Relaxed structures from a DFT study of these cases:
- interstitial C in Ni2Si (Pnma)
- a neutral Ni vacancy in Ni2Si (Pnma); the lowest of the inequivalent Ni sites
- C trapped at a vacancy of Ni in Ni2Si (Pnma); the lowest of the inequivalent Ni sites
- a neutral Si vacancy in Ni2Si (Pnma)
- C trapped at a vacancy of Si in Ni2Si (Pnma)
- C migration by the interstitial mechanism in Ni2Si (Pnma)

They can include metastable forms, forms that only their symmetry keeps from distorting, and reference structures, such as a clean host or a free molecule. Many lattices were held, and may come from another functional. Learned potentials proposed many of the starting structures, and made any amorphous part.

A perfect crystal (Ni2Si), loosely relaxed in r2SCAN+rVV10 with the lattice free:
{"group": "Pnma", "cell": {"a": 4.923, "b": 3.692, "c": 6.997}, "sites": [["Ni", "4c", 0.0426, 0.25, 0.2939], ["Ni", "4c", 0.1707, 0.25, 0.9401], ["Si", "4c", 0.2099, 0.25, 0.6144]]}

A supercell (1 C, 64 Ni and 32 Si atoms), relaxed in r2SCAN:
97
Lattice="0 7.394 7.0094 0 -7.394 7.0094 9.878 0 -7.0094" pbc="T T T"
Ni 9.061 0.914 -3.927
Ni 5.755 -0.923 -3.081
Si 8.478 -0.93 -2.716
Si 8.473 2.732 -2.69
Ni 7.204 -2.77 -2.096
Ni 7.198 0.905 -2.08
Ni 4.729 0.923 -1.451
Ni 9.673 -2.775 -1.449
Ni 9.675 0.926 -1.448
Ni 9.689 4.635 -1.404
Si 5.993 -0.919 -0.811
Si 5.969 2.777 -0.805
Ni 8.271 -0.924 -0.459
Ni 8.253 -4.615 -0.424
Ni 3.308 -0.923 -0.437
Ni 8.258 2.756 -0.403
Ni 6.574 -2.787 0.356
Ni 1.614 0.93 0.426
Ni 6.558 0.942 0.398
Ni 6.545 4.622 0.454
Si 8.837 -6.453 0.818
Si 3.896 -2.779 0.783
Si 8.838 -2.777 0.788
Si 3.895 0.925 0.792
Si 8.847 0.921 0.8
Si 8.824 4.617 0.807
Ni 5.143 -4.65 1.416
Ni 5.128 -0.937 1.4
Ni 5.141 2.772 1.444
Ni 0.207 -0.925 1.452
Ni 7.595 -0.821 1.899
Ni 2.674 -0.917 2.033
Ni 2.682 2.77 2.047
Ni 7.618 -4.658 2.057
Ni 7.618 2.792 2.076
Ni 7.612 6.466 2.092
Si 6.218 -2.842 2.558
Si 6.344 -6.479 2.696
Si 1.452 -2.774 2.706
Si 1.449 0.925 2.706
Si 6.343 0.966 2.685
Si 6.337 4.627 2.711
Ni 4.03 -2.777 3.085
Ni 9.083 -2.821 3.095
Ni 4.07 0.928 3.078
Ni 9.048 0.94 3.092
Ni 4.067 4.623 3.084
Ni 9.062 4.62 3.076
C 7.408 -1.846 3.503
Ni 0.862 -4.617 3.925
Ni 5.769 -4.636 3.913
Ni 0.871 -0.925 3.922
Ni 5.731 -0.874 3.91
Ni 0.867 2.77 3.927
Ni 5.755 2.782 3.923
Si 3.504 -4.625 4.309
Si 3.469 -0.922 4.298
Si 3.49 2.773 4.3
Si 8.472 2.783 4.309
Si 3.487 6.473 4.299
Si 8.599 -0.854 4.448
Ni 7.199 0.961 4.949
Ni 2.264 -6.456 4.965
Ni 2.254 -2.78 4.962
Ni 2.256 0.928 4.959
Ni 2.264 4.615 4.972
Ni 7.222 -2.875 5.104
Ni 4.72 -2.759 5.564
Ni 4.726 0.913 5.554
Ni 9.673 0.954 5.59
Ni 4.731 4.623 5.553
Si 1.049 -4.61 6.213
Si 1.035 -0.926 6.209
Si 5.979 -0.919 6.217
Si 1.043 2.773 6.213
Si 5.98 2.757 6.187
Si 1.042 6.477 6.223
Ni 3.319 -4.621 6.588
Ni 3.307 -0.926 6.581
Ni 8.243 -0.909 6.65
Ni 3.323 2.768 6.58
Ni 1.631 -2.77 7.434
Ni 1.62 0.925 7.427
Ni 6.564 0.919 7.429
Ni 1.63 4.621 7.442
Si 3.903 -2.77 7.806
Si 3.889 0.914 7.802
Ni 0.212 -4.609 8.462
Ni 0.218 -0.937 8.451
Ni 5.143 -0.921 8.454
Ni 0.209 2.775 8.456
Ni 2.674 2.761 9.05
Ni 2.684 -0.916 9.053
Si 1.468 -2.773 9.717
Si 1.435 0.929 9.706
Ni 4.077 0.921 10.09
Ni 0.909 -0.918 10.93

A supercell (63 Ni and 32 Si atoms), relaxed in r2SCAN:
95
Lattice="0 7.394 7.0094 0 -7.394 7.0094 9.878 0 -7.0094" pbc="T T T"
Ni 9.037 0.962 -3.907
Ni 5.734 -0.919 -3.067
Si 8.676 -0.92 -2.709
Si 8.446 2.781 -2.673
Ni 7.222 -2.724 -2.068
Ni 7.222 0.884 -2.067
Ni 9.691 -2.774 -1.447
Ni 4.737 0.918 -1.403
Ni 9.692 0.932 -1.447
Ni 9.668 4.625 -1.41
Si 6.035 -0.92 -0.8
Si 5.996 2.77 -0.776
Ni 8.262 -4.619 -0.389
Ni 3.287 -0.92 -0.391
Ni 8.312 -0.92 -0.431
Ni 8.263 2.777 -0.39
Ni 6.595 -2.764 0.435
Ni 6.595 0.924 0.435
Ni 1.595 0.911 0.492
Ni 6.587 4.626 0.451
Si 8.863 -6.473 0.839
Si 3.884 -2.759 0.842
Si 8.861 -2.762 0.82
Si 3.885 0.92 0.842
Si 8.861 0.921 0.82
Si 8.863 4.632 0.838
Ni 5.162 -0.92 1.445
Ni 5.149 -4.613 1.464
Ni 5.149 2.774 1.464
Ni 0.237 -0.92 1.635
Ni 7.613 -4.601 2.082
Ni 2.704 -0.918 2.114
Ni 7.636 -0.919 2.075
Ni 2.668 2.751 2.097
Ni 7.614 2.762 2.082
Ni 7.632 6.475 2.129
Si 6.358 -6.468 2.726
Si 6.365 -2.766 2.719
Si 6.365 0.927 2.718
Si 6.36 4.63 2.726
Si 1.419 -2.692 2.818
Si 1.418 0.853 2.817
Ni 4.103 -2.766 3.127
Ni 9.047 -2.767 3.113
Ni 4.104 0.929 3.127
Ni 9.048 0.927 3.113
Ni 4.083 4.62 3.114
Ni 9.038 4.593 3.102
Ni 5.796 -0.919 3.946
Ni 0.854 -4.607 3.96
Ni 5.787 -4.623 3.955
Ni 0.853 2.768 3.96
Ni 5.787 2.784 3.954
Si 3.514 -4.617 4.346
Si 3.529 -0.919 4.343
Si 8.456 -0.92 4.337
Si 3.514 2.779 4.346
Si 8.447 2.773 4.337
Si 3.484 6.474 4.335
Ni 2.256 -6.458 4.998
Ni 2.269 -2.759 4.982
Ni 7.199 -2.767 4.971
Ni 2.269 0.921 4.983
Ni 7.199 0.929 4.97
Ni 2.257 4.618 4.998
Ni 4.737 -2.772 5.613
Ni 4.737 0.933 5.612
Ni 9.667 0.928 5.6
Ni 4.737 4.638 5.607
Si 1.028 -0.921 6.132
Si 1.046 -4.628 6.249
Si 6 -0.92 6.229
Si 1.046 2.787 6.249
Si 5.996 2.785 6.234
Si 1.008 6.474 6.265
Ni 3.312 -4.631 6.63
Ni 3.284 -0.919 6.6
Ni 8.274 -0.918 6.637
Ni 3.313 2.792 6.63
Ni 1.61 -2.757 7.443
Ni 1.609 0.917 7.444
Ni 6.587 0.927 7.461
Ni 1.594 4.644 7.502
Si 3.879 -2.77 7.841
Si 3.878 0.932 7.841
Ni 0.208 -4.603 8.49
Ni 0.227 -0.921 8.48
Ni 5.15 -0.919 8.456
Ni 0.208 2.762 8.49
Ni 2.683 -0.92 9.087
Ni 2.668 2.804 9.107
Si 1.445 -2.776 9.741
Si 1.445 0.936 9.742
Ni 4.081 0.935 10.124
Ni 0.86 -0.921 10.969

A supercell (63 Ni and 32 Si atoms), relaxed in r2SCAN:
95
Lattice="0 7.394 7.0094 0 -7.394 7.0094 9.878 0 -7.0094" pbc="T T T"
Ni 9.006 0.94 -3.922
Ni 5.802 -0.925 -3.091
Si 8.415 -0.924 -2.727
Si 8.443 2.788 -2.685
Ni 7.191 -2.783 -2.049
Ni 7.19 0.935 -2.05
Ni 9.662 -2.781 -1.452
Ni 9.661 0.932 -1.453
Ni 4.725 0.92 -1.423
Ni 9.667 4.631 -1.43
Si 5.987 -0.924 -0.801
Si 5.991 2.78 -0.801
Ni 8.263 -4.642 -0.401
Ni 3.267 -0.923 -0.413
Ni 8.264 -0.924 -0.428
Ni 8.262 2.793 -0.401
Ni 6.573 -2.773 0.425
Ni 1.586 0.904 0.421
Ni 6.573 0.924 0.425
Ni 6.596 4.623 0.425
Si 8.906 -6.539 0.813
Si 3.864 -2.77 0.805
Si 8.845 -2.778 0.8
Si 3.864 0.922 0.805
Si 8.845 0.93 0.8
Si 8.905 4.689 0.813
Ni 5.149 -4.624 1.433
Ni 5.14 -0.924 1.434
Ni 5.149 2.775 1.433
Ni 7.673 6.469 2.006
Ni 7.616 -4.603 2.071
Ni 2.637 -0.924 2.065
Ni 7.62 -0.925 2.062
Ni 2.679 2.766 2.064
Ni 7.616 2.754 2.07
Si 6.393 -6.474 2.7
Si 1.391 -2.766 2.691
Si 6.354 -2.767 2.7
Si 1.39 0.917 2.691
Si 6.355 0.919 2.699
Si 6.393 4.625 2.701
Ni 4.089 -2.768 3.08
Ni 9.047 -2.774 3.083
Ni 4.09 0.92 3.08
Ni 9.048 0.926 3.083
Ni 4.114 4.622 3.088
Ni 9.007 4.605 3.089
Ni 0.84 -4.623 3.929
Ni 5.779 -4.621 3.923
Ni 0.796 -0.925 3.893
Ni 5.767 -0.924 3.928
Ni 0.839 2.775 3.929
Ni 5.779 2.773 3.923
Si 3.508 -4.618 4.304
Si 3.501 -0.924 4.3
Si 8.469 -0.924 4.293
Si 3.508 2.769 4.305
Si 8.444 2.757 4.324
Si 3.518 6.47 4.317
Ni 2.264 -6.46 4.95
Ni 2.246 -2.762 4.937
Ni 7.192 -2.761 4.938
Ni 2.245 0.914 4.936
Ni 7.192 0.913 4.938
Ni 2.265 4.613 4.95
Ni 4.725 -2.771 5.569
Ni 4.726 0.922 5.569
Ni 9.667 0.914 5.578
Ni 4.725 4.626 5.587
Si 1.04 -4.626 6.208
Si 1.024 -0.924 6.196
Si 5.973 -0.925 6.214
Si 1.041 2.777 6.208
Si 5.991 2.765 6.209
Si 1 6.47 6.215
Ni 3.312 -4.612 6.586
Ni 3.297 -0.924 6.584
Ni 8.249 -0.924 6.564
Ni 3.312 2.764 6.586
Ni 1.617 -2.774 7.426
Ni 1.616 0.927 7.426
Ni 6.597 0.92 7.434
Ni 1.587 4.642 7.43
Si 3.892 -2.768 7.816
Si 3.892 0.92 7.816
Ni 5.156 -0.924 8.446
Ni 0.209 -4.64 8.457
Ni 0.213 -0.924 8.452
Ni 0.209 2.793 8.457
Ni 2.689 -0.925 9.072
Ni 2.679 2.778 9.073
Si 1.437 -2.777 9.71
Si 1.438 0.928 9.71
Ni 4.113 0.922 10.098
Ni 0.868 -0.924 10.93

A supercell (1 C, 63 Ni and 32 Si atoms), relaxed in r2SCAN:
96
Lattice="0 7.394 7.0094 0 -7.394 7.0094 9.878 0 -7.0094" pbc="T T T"
Ni 9.042 0.855 -3.944
Ni 5.786 -0.924 -3.079
Si 8.446 -0.936 -2.675
Si 8.825 2.731 -2.731
Ni 7.194 -2.782 -2.065
Ni 7.235 0.986 -2.098
Ni 4.753 0.924 -1.461
Ni 9.665 -2.785 -1.423
Ni 9.674 0.86 -1.448
Ni 9.6 4.899 -1.345
Si 5.985 -0.937 -0.804
Si 6.046 2.763 -0.836
Ni 8.339 2.782 -0.468
Ni 8.255 -4.616 -0.386
Ni 8.243 -0.951 -0.398
Ni 3.373 -0.924 -0.42
Ni 6.583 -2.791 0.427
Ni 6.584 0.907 0.399
Ni 6.557 4.621 0.39
Ni 1.653 0.955 0.468
Si 8.826 -6.453 0.825
Si 3.869 -2.793 0.789
Si 8.859 -2.788 0.84
Si 3.938 0.919 0.794
Si 8.848 0.925 0.8
Si 8.795 4.629 0.842
Ni 5.141 -4.628 1.417
Ni 5.161 -0.954 1.445
Ni 0.202 -0.937 1.421
Ni 5.18 2.767 1.407
Ni 2.743 2.728 2.029
Ni 7.632 2.777 2.043
Ni 2.673 -0.896 2.054
Ni 7.624 -0.94 2.067
Ni 7.597 6.447 2.082
Ni 7.65 -4.61 2.163
Si 6.36 -6.463 2.713
Si 1.438 -2.762 2.684
Si 6.345 -2.791 2.701
Si 6.389 0.916 2.686
Si 6.353 4.615 2.685
Si 1.421 0.991 2.773
Ni 4.069 -2.769 3.068
Ni 9.068 -2.694 3.127
Ni 4.129 0.91 3.09
Ni 9.027 0.934 3.093
Ni 4.082 4.602 3.094
Ni 9.05 4.62 3.105
Ni 0.86 -4.624 3.913
Ni 5.693 -4.634 3.913
Ni 0.852 -0.921 3.921
Ni 5.811 -0.937 3.935
Ni 5.797 2.769 3.907
Si 3.455 -4.619 4.283
Si 3.522 -0.936 4.306
Si 8.382 -0.879 4.339
Si 3.54 2.754 4.297
Si 8.464 2.774 4.324
C 0.578 3.82 4.313
Si 3.514 6.478 4.3
Ni 7.227 -2.894 4.885
Ni 2.274 0.901 4.941
Ni 2.258 -6.471 4.96
Ni 2.249 -2.761 4.96
Ni 7.176 0.961 4.963
Ni 2.259 4.651 4.995
Ni 4.733 -2.792 5.545
Ni 4.72 0.934 5.578
Ni 9.653 0.917 5.6
Ni 4.729 4.6 5.566
Si 0.97 2.787 5.997
Si 1.032 -4.633 6.215
Si 1.064 -0.952 6.218
Si 5.919 -0.925 6.218
Si 5.99 2.774 6.195
Si 1.137 6.553 6.251
Ni 3.233 2.764 6.544
Ni 3.321 -4.628 6.563
Ni 3.326 -0.946 6.601
Ni 8.142 -0.865 6.637
Ni 1.589 0.948 7.387
Ni 6.547 0.938 7.448
Ni 1.603 4.596 7.405
Ni 1.604 -2.808 7.465
Si 3.909 -2.792 7.806
Si 3.852 0.924 7.804
Ni 0.215 2.784 8.431
Ni 0.237 -4.647 8.546
Ni 0.218 -0.913 8.455
Ni 5.131 -0.923 8.465
Ni 2.672 2.77 9.04
Ni 2.657 -0.959 9.092
Si 1.423 0.923 9.68
Si 1.516 -2.885 9.765
Ni 4.074 0.921 10.08
Ni 0.843 -0.884 10.946

A supercell (1 C, 63 Ni and 32 Si atoms), relaxed in r2SCAN:
96
Lattice="0 7.394 7.0094 0 -7.394 7.0094 9.878 0 -7.0094" pbc="T T T"
Ni 9.015 0.929 -3.927
Ni 5.794 -0.927 -3.063
Si 8.422 -0.92 -2.705
Si 8.441 2.778 -2.693
Ni 7.19 -2.784 -2.015
Ni 7.194 0.938 -2.046
Ni 9.695 4.545 -1.601
Ni 4.739 0.94 -1.456
Ni 9.666 -2.778 -1.404
Ni 9.654 0.904 -1.449
Si 5.954 -0.923 -0.783
Si 5.987 2.779 -0.799
Ni 8.225 -4.634 -0.393
Ni 3.37 -0.912 -0.409
Ni 8.229 -0.922 -0.422
Ni 8.264 2.785 -0.391
C 9.868 5.548 0.033
Ni 6.538 -2.777 0.436
Ni 6.555 0.926 0.43
Ni 1.676 0.98 0.409
Ni 6.519 4.621 0.432
Si 8.863 -6.497 0.823
Si 3.917 -2.775 0.8
Si 8.81 -2.776 0.793
Si 3.917 0.935 0.808
Si 8.825 0.916 0.808
Si 8.719 4.59 1.005
Ni 5.143 -4.632 1.454
Ni 5.152 -0.919 1.466
Ni 5.151 2.77 1.468
Ni 7.604 -4.62 2.073
Ni 2.656 -0.932 2.06
Ni 7.615 -0.925 2.067
Ni 7.617 2.73 2.097
Ni 2.684 2.778 2.064
Ni 7.623 6.474 2.071
Si 6.369 -6.47 2.722
Si 1.376 -2.776 2.683
Si 6.365 -2.77 2.717
Si 1.389 0.899 2.653
Si 6.354 0.908 2.717
Si 6.399 4.618 2.734
Ni 9.021 -2.779 3.045
Ni 4.094 -2.767 3.075
Ni 4.092 0.924 3.086
Ni 9.043 0.913 3.095
Ni 4.121 4.62 3.083
Ni 9.004 4.584 3.195
Ni 0.841 -4.624 3.932
Ni 5.776 -4.619 3.931
Ni 0.798 -0.93 3.875
Ni 5.765 -0.928 3.943
Ni 0.846 2.747 3.897
Ni 5.793 2.766 3.942
Si 3.503 -4.606 4.296
Si 3.497 -0.924 4.293
Si 8.466 -0.926 4.297
Si 3.504 2.767 4.301
Si 3.52 6.471 4.302
Si 8.44 2.732 4.355
Ni 2.274 -6.444 4.929
Ni 2.242 -2.755 4.93
Ni 2.24 0.906 4.922
Ni 2.278 4.629 4.917
Ni 7.192 -2.758 4.95
Ni 7.19 0.894 4.967
Ni 4.72 -2.772 5.553
Ni 4.712 0.926 5.566
Ni 9.675 0.959 5.598
Ni 4.729 4.607 5.562
Si 1.166 6.559 6.141
Si 1.081 -4.602 6.195
Si 1.05 -0.931 6.182
Si 5.942 -0.923 6.226
Si 1.034 2.737 6.191
Si 5.964 2.76 6.224
Ni 3.352 -4.598 6.584
Ni 3.315 -0.926 6.587
Ni 8.214 -0.892 6.595
Ni 3.31 2.764 6.586
Ni 1.646 -2.769 7.435
Ni 1.627 0.909 7.418
Ni 1.659 4.578 7.418
Ni 6.56 0.92 7.45
Si 3.918 -2.766 7.818
Si 3.895 0.921 7.814
Ni 0.208 -4.629 8.433
Ni 0.208 -0.931 8.431
Ni 5.14 -0.912 8.48
Ni 0.209 2.742 8.472
Ni 2.677 -0.933 9.071
Ni 2.675 2.784 9.068
Si 1.414 -2.78 9.712
Si 1.432 0.932 9.697
Ni 4.09 0.924 10.092
Ni 0.852 -0.911 10.908

A supercell (64 Ni and 31 Si atoms), relaxed in r2SCAN:
95
Lattice="0 7.394 7.0094 0 -7.394 7.0094 9.878 0 -7.0094" pbc="T T T"
Ni 9.022 0.932 -3.933
Ni 5.739 -0.923 -3.08
Si 8.456 -0.924 -2.71
Si 8.458 2.791 -2.694
Ni 7.191 -2.771 -2.073
Ni 7.191 0.924 -2.073
Ni 9.671 4.651 -1.478
Ni 9.663 -2.783 -1.443
Ni 4.719 0.913 -1.422
Ni 9.663 0.935 -1.443
Si 5.993 -0.924 -0.811
Si 5.993 2.77 -0.808
Ni 3.181 -0.923 -0.456
Ni 8.258 -4.631 -0.415
Ni 8.263 -0.924 -0.422
Ni 8.258 2.783 -0.415
Ni 6.588 -2.765 0.418
Ni 1.562 0.864 0.398
Ni 6.588 0.917 0.417
Ni 6.601 4.615 0.419
Si 8.911 -6.501 0.76
Si 8.852 -2.771 0.802
Si 3.822 -2.746 0.79
Si 3.822 0.899 0.791
Si 8.852 0.924 0.802
Si 8.91 4.654 0.76
Ni 5.148 -4.599 1.418
Ni 5.139 -0.924 1.414
Ni 5.147 2.751 1.418
Ni 0.208 -0.924 1.507
Ni 7.62 -4.613 2.062
Ni 2.681 -0.924 2.053
Ni 7.627 -0.924 2.09
Ni 2.683 2.78 2.076
Ni 7.619 2.764 2.062
Ni 7.621 6.47 2.062
Si 6.365 -6.472 2.694
Si 1.421 -2.77 2.685
Si 6.355 -2.767 2.692
Si 1.42 0.923 2.685
Si 6.354 0.92 2.691
Si 6.365 4.625 2.694
Ni 4.093 -2.772 3.077
Ni 9.062 -2.768 3.077
Ni 4.093 0.925 3.077
Ni 9.062 0.92 3.077
Ni 4.105 4.631 3.089
Ni 9.023 4.613 3.077
Ni 0.841 -4.618 3.931
Ni 5.78 -4.621 3.92
Ni 0.851 -0.924 3.941
Ni 5.742 -0.923 3.918
Ni 0.841 2.771 3.93
Ni 5.78 2.774 3.92
Si 3.52 -4.619 4.307
Si 3.487 -0.924 4.306
Si 8.56 -0.924 4.335
Si 3.52 2.773 4.307
Si 8.457 2.756 4.315
Si 3.437 6.471 4.322
Ni 7.192 -2.747 4.921
Ni 2.255 0.934 4.95
Ni 7.191 0.9 4.921
Ni 2.26 -6.417 4.974
Ni 2.255 -2.78 4.951
Ni 2.261 4.572 4.974
Ni 9.67 0.897 5.53
Ni 4.725 -2.78 5.575
Ni 4.725 0.934 5.575
Ni 4.719 4.633 5.588
Si 1.018 -4.652 6.224
Si 1.029 -0.924 6.223
Si 5.987 -0.924 6.2
Si 1.017 2.805 6.223
Si 5.994 2.776 6.201
Ni 3.289 -4.627 6.59
Ni 3.306 -0.923 6.585
Ni 8.237 -0.923 6.58
Ni 3.288 2.781 6.59
Ni 1.613 -2.781 7.435
Ni 1.612 0.934 7.435
Ni 6.601 0.931 7.429
Ni 1.563 4.682 7.408
Si 3.888 -2.779 7.816
Si 3.887 0.933 7.816
Ni 5.163 -0.923 8.43
Ni 0.213 -4.628 8.465
Ni 0.225 -0.924 8.478
Ni 0.213 2.781 8.465
Ni 2.697 -0.924 9.056
Ni 2.683 2.766 9.085
Si 1.451 -2.76 9.737
Si 1.451 0.913 9.736
Ni 4.105 0.917 10.098
Ni 0.943 -0.924 11.009

A supercell (1 C, 64 Ni and 31 Si atoms), relaxed in r2SCAN:
96
Lattice="0 7.394 7.0094 0 -7.394 7.0094 9.878 0 -7.0094" pbc="T T T"
Ni 8.999 0.943 -3.907
Ni 5.827 -0.933 -3.076
Si 8.454 -0.924 -2.697
Si 8.438 2.794 -2.691
Ni 7.218 -2.792 -2.055
Ni 7.204 0.938 -2.054
Ni 9.68 -2.789 -1.459
Ni 9.59 4.635 -1.5
Ni 4.744 0.911 -1.42
Ni 9.678 0.957 -1.439
Si 6.049 -0.926 -0.804
Si 5.991 2.761 -0.812
Ni 3.225 -0.887 -0.491
Ni 8.301 -4.666 -0.434
Ni 8.323 -0.913 -0.398
Ni 8.257 2.788 -0.403
Ni 6.646 -2.767 0.42
Ni 1.58 0.779 0.38
Ni 6.606 0.917 0.43
Ni 6.542 4.609 0.422
Si 8.775 -6.503 0.811
Si 8.903 -2.791 0.788
Si 3.699 -2.744 0.793
Si 3.871 0.913 0.806
Si 8.893 0.946 0.829
Si 8.846 4.674 0.779
Ni 5.122 -4.554 1.403
Ni 5.13 -0.962 1.378
Ni 5.151 2.753 1.431
Ni 0.128 -0.863 1.574
Ni 7.605 -4.616 2.041
Ni 2.674 -0.906 2.074
Ni 7.624 -0.919 2.07
Ni 2.669 2.748 2.068
Ni 7.641 2.754 2.062
Ni 7.587 6.471 2.074
Si 1.427 -2.758 2.619
Si 6.371 -6.46 2.703
Si 6.336 -2.767 2.676
Si 1.397 0.923 2.707
Si 6.373 0.915 2.698
Si 6.399 4.603 2.705
Ni 4.062 -2.766 3.062
Ni 9.025 -2.776 3.065
Ni 4.109 0.911 3.077
Ni 9.062 0.909 3.126
Ni 4.138 4.587 3.079
Ni 9.03 4.62 3.08
Ni 0.87 -4.621 3.907
Ni 5.758 -4.619 3.907
Ni 5.769 -0.922 3.91
Ni 0.824 2.775 3.932
Ni 5.804 2.76 3.925
Ni 0.854 -0.934 3.951
Si 3.496 -4.615 4.303
Si 3.503 -0.925 4.324
Si 8.453 -0.947 4.313
Si 3.547 2.75 4.306
Si 8.482 2.759 4.309
Si 3.582 6.444 4.277
Ni 2.281 -6.473 4.947
Ni 2.249 -2.771 4.947
Ni 7.146 -2.781 4.924
Ni 2.256 0.928 4.946
Ni 2.308 4.545 4.925
Ni 7.215 0.923 4.953
Ni 4.699 -2.796 5.562
Ni 4.723 0.933 5.56
Ni 4.74 4.647 5.628
Ni 9.729 0.686 5.657
C 1.356 6.741 6.042
Si 0.995 -4.676 6.206
Si 1.013 -0.919 6.238
Si 5.892 -0.936 6.213
Si 6.008 2.788 6.206
Si 1.038 2.856 6.22
Ni 3.273 -4.641 6.588
Ni 3.295 -0.922 6.61
Ni 8.117 -0.946 6.59
Ni 3.291 2.778 6.581
Ni 1.406 5.044 7.203
Ni 1.599 -2.793 7.433
Ni 6.506 0.93 7.428
Ni 1.603 0.951 7.432
Si 3.878 -2.791 7.812
Si 3.892 0.938 7.818
Ni 0.218 -4.684 8.443
Ni 0.249 2.869 8.414
Ni 0.237 -0.92 8.542
Ni 5.129 -0.933 8.477
Ni 2.684 -0.94 9.115
Ni 2.673 2.76 9.068
Si 1.418 -2.777 9.726
Si 1.431 0.896 9.727
Ni 4.116 0.927 10.1
Ni 0.927 -0.969 11.143

A supercell (1 C, 64 Ni and 31 Si atoms), relaxed in r2SCAN:
96
Lattice="0 7.394 7.0094 0 -7.394 7.0094 9.878 0 -7.0094" pbc="T T T"
Ni 9.032 0.918 -3.919
Ni 5.754 -0.923 -3.072
Si 8.451 -0.923 -2.667
Si 8.457 2.774 -2.702
Ni 7.198 -2.779 -2.057
Ni 7.197 0.933 -2.058
Ni 9.67 -2.802 -1.453
Ni 9.669 0.954 -1.451
Ni 4.721 0.877 -1.429
Ni 9.792 5.068 -1.244
Si 6.055 -0.924 -0.813
Si 5.992 2.74 -0.813
Ni 3.066 -0.923 -0.519
Ni 8.295 -4.669 -0.433
Ni 8.309 -0.924 -0.39
Ni 8.293 2.819 -0.431
Ni 6.601 -2.762 0.43
Ni 1.658 0.847 0.42
Ni 6.599 0.913 0.429
Ni 6.463 4.6 0.413
Si 8.705 -6.494 0.84
Si 8.876 -2.8 0.822
Si 3.897 -2.739 0.769
Si 3.903 0.892 0.769
Si 8.874 0.952 0.825
Si 8.709 4.646 0.839
Ni 0.187 -0.92 1.277
Ni 5.14 -4.59 1.431
Ni 5.159 -0.925 1.415
Ni 5.141 2.744 1.431
Ni 2.675 2.752 2.038
Ni 7.626 -4.61 2.061
Ni 2.701 -0.924 2.076
Ni 7.654 -0.923 2.091
Ni 7.628 2.759 2.061
Ni 7.595 6.471 2.119
Si 6.358 -6.463 2.706
Si 1.419 -2.76 2.686
Si 6.388 -2.767 2.708
Si 1.42 0.913 2.689
Si 6.387 0.918 2.709
Si 6.362 4.615 2.707
Ni 4.115 -2.763 3.057
Ni 9.075 -2.772 3.139
Ni 4.115 0.915 3.058
Ni 9.079 0.922 3.143
Ni 4.094 4.601 3.071
Ni 9.031 4.629 3.089
Ni 0.84 -4.613 3.907
Ni 5.784 -4.617 3.917
Ni 0.818 -0.924 3.893
Ni 5.816 -0.925 3.932
Ni 0.839 2.767 3.908
Ni 5.788 2.77 3.918
Si 3.512 -4.602 4.285
Si 3.537 -0.924 4.303
Si 8.476 -0.926 4.34
Si 3.516 2.754 4.286
Si 8.457 2.772 4.306
Si 3.47 6.47 4.254
Ni 2.263 -6.394 4.926
Ni 2.249 -2.755 4.92
Ni 2.249 0.907 4.92
Ni 2.267 4.544 4.926
Ni 7.221 -2.793 4.961
Ni 7.223 0.942 4.961
Ni 4.707 -2.822 5.538
Ni 4.709 0.973 5.537
Ni 4.722 4.671 5.583
Ni 9.798 0.465 5.772
Si 0.966 -4.722 6.191
Si 1.021 -0.924 6.197
Si 5.798 -0.925 6.221
Si 5.993 2.806 6.197
Si 0.969 2.872 6.192
C 1.136 6.469 6.533
Ni 3.274 -4.644 6.568
Ni 3.306 -0.924 6.579
Ni 7.979 -0.925 6.632
Ni 3.276 2.796 6.569
Ni 1.594 -2.811 7.396
Ni 6.461 0.945 7.422
Ni 1.595 0.962 7.398
Ni 1.649 4.708 7.422
Si 3.877 -2.792 7.794
Si 3.878 0.945 7.794
Ni 0.213 -4.689 8.437
Ni 0.213 2.841 8.435
Ni 0.227 -0.924 8.463
Ni 5.117 -0.924 8.486
Ni 2.678 -0.925 9.036
Ni 2.673 2.796 9.044
Si 1.445 -2.78 9.689
Si 1.447 0.931 9.69
Ni 4.089 0.945 10.079
Ni 0.963 -0.927 10.941
